Relaxed structures: TaNbSbO7F

In TaNbSbO7F, every Sb atom was replaced by As or Bi. Each began in the structure of TaNbSbO7F, and the atoms and the lattice relaxed within its symmetry.

TaNbSbO7F (Amm2), relaxed in r2SCAN (VASP):
{"group": "Amm2", "cell": {"a": 3.823, "b": 6.446, "c": 10.722}, "sites": [["F", "2a", 0, 0, 0.5008], ["Nb", "2a", 0, 0, 0.3038], ["O", "2b", 0.5, 0, 0.0001], ["O", "2b", 0.5, 0, 0.3206], ["O", "2b", 0.5, 0, 0.6804], ["O", "4d", 0, 0.1872, 0.1478], ["O", "4d", 0, 0.1873, 0.8517], ["Sb", "2a", 0, 0, 0.9998], ["Ta", "2a", 0, 0, 0.6956]]}

TaNbSbO7F (Amm2), relaxed in rMS-RPBEl (VASP):
{"group": "Amm2", "cell": {"a": 3.844, "b": 6.505, "c": 10.812}, "sites": [["F", "2a", 0, 0, 0.5011], ["Nb", "2a", 0, 0, 0.3033], ["O", "2b", 0.5, 0, 0.0002], ["O", "2b", 0.5, 0, 0.3201], ["O", "2b", 0.5, 0, 0.681], ["O", "4d", 0, 0.1865, 0.1488], ["O", "4d", 0, 0.1867, 0.8506], ["Sb", "2a", 0, 0, 0.9996], ["Ta", "2a", 0, 0, 0.696]]}

TaNbAsO7F (Amm2), relaxed in PBEsol (Quantum ESPRESSO):
{"group": "Amm2", "cell": {"a": 3.738, "b": 6.423, "c": 10.255}, "sites": [["As", "2a", 0, 0, 0.9997], ["F", "2a", 0, 0, 0.5004], ["Nb", "2a", 0, 0, 0.3033], ["O", "2b", 0.5, 0, 0.001], ["O", "2b", 0.5, 0, 0.3264], ["O", "2b", 0.5, 0, 0.6746], ["O", "4d", 0, 0.1828, 0.8573], ["O", "4d", 0, 0.1831, 0.142], ["Ta", "2a", 0, 0, 0.6961]]}

TaNbAsO7F (Amm2), relaxed in rMS-RPBEl (VASP):
{"group": "Amm2", "cell": {"a": 3.767, "b": 6.518, "c": 10.356}, "sites": [["As", "2a", 0, 0, 0.9997], ["F", "2a", 0, 0, 0.5002], ["Nb", "2a", 0, 0, 0.3027], ["O", "2b", 0.5, 0, 0.0012], ["O", "2b", 0.5, 0, 0.3244], ["O", "2b", 0.5, 0, 0.6757], ["O", "4d", 0, 0.1821, 0.1428], ["O", "4d", 0, 0.1821, 0.8569], ["Ta", "2a", 0, 0, 0.6969]]}

TaNbBiO7F (Amm2), unstable to distortion according to a learned potential, relaxed in PBEsol (Quantum ESPRESSO):
{"group": "Amm2", "cell": {"a": 3.88, "b": 6.459, "c": 11.145}, "sites": [["Bi", "2a", 0, 0, 0.0045], ["F", "2a", 0, 0, 0.5051], ["Nb", "2a", 0, 0, 0.3079], ["O", "2b", 0.5, 0, 0.3211], ["O", "2b", 0.5, 0, 0.6836], ["O", "2b", 0.5, 0, 0.9684], ["O", "4d", 0, 0.1885, 0.1584], ["O", "4d", 0, 0.1898, 0.8464], ["Ta", "2a", 0, 0, 0.6999]]}

TaNbBiO7F (Amm2), unstable to distortion according to a learned potential, relaxed in rMS-RPBEl (VASP):
{"group": "Amm2", "cell": {"a": 3.909, "b": 6.528, "c": 11.259}, "sites": [["Bi", "2a", 0, 0, 0.0038], ["F", "2a", 0, 0, 0.505], ["Nb", "2a", 0, 0, 0.3063], ["O", "2b", 0.5, 0, 0.3196], ["O", "2b", 0.5, 0, 0.6844], ["O", "2b", 0.5, 0, 0.9734], ["O", "4d", 0, 0.1877, 0.1579], ["O", "4d", 0, 0.1896, 0.8459], ["Ta", "2a", 0, 0, 0.7]]}

TaNbAsO7F (Amm2), held on the lattice of TaNbSbO7F, relaxed in r2SCAN (VASP):
{"group": "Amm2", "cell": {"a": 3.823, "b": 6.446, "c": 10.722}, "sites": [["As", "2a", 0, 0, 0.9993], ["F", "2a", 0, 0, 0.5007], ["Nb", "2a", 0, 0, 0.3031], ["O", "2b", 0.5, 0, 0.0028], ["O", "2b", 0.5, 0, 0.3189], ["O", "2b", 0.5, 0, 0.682], ["O", "4d", 0, 0.1822, 0.1427], ["O", "4d", 0, 0.1823, 0.8561], ["Ta", "2a", 0, 0, 0.6954]]}

TaNbAsO7F (Amm2), held on the lattice of TaNbSbO7F, relaxed in PBEsol (Quantum ESPRESSO):
{"group": "Amm2", "cell": {"a": 3.822, "b": 6.433, "c": 10.732}, "sites": [["As", "2a", 0, 0, 0.9999], ["F", "2a", 0, 0, 0.5018], ["Nb", "2a", 0, 0, 0.304], ["O", "2b", 0.5, 0, 0.3199], ["O", "2b", 0.5, 0, 0.6823], ["O", "2b", 0.5, 0, 0.9964], ["O", "4d", 0, 0.1827, 0.855], ["O", "4d", 0, 0.1828, 0.1448], ["Ta", "2a", 0, 0, 0.696]]}

TaNbAsO7F (Amm2), held on the lattice of TaNbSbO7F, relaxed in rMS-RPBEl (VASP):
{"group": "Amm2", "cell": {"a": 3.844, "b": 6.505, "c": 10.813}, "sites": [["As", "2a", 0, 0, 0.9978], ["F", "2a", 0, 0, 0.5007], ["Nb", "2a", 0, 0, 0.3013], ["O", "2b", 0.5, 0, 0.0104], ["O", "2b", 0.5, 0, 0.3186], ["O", "2b", 0.5, 0, 0.6821], ["O", "4d", 0, 0.1821, 0.144], ["O", "4d", 0, 0.1824, 0.8532], ["Ta", "2a", 0, 0, 0.6948]]}
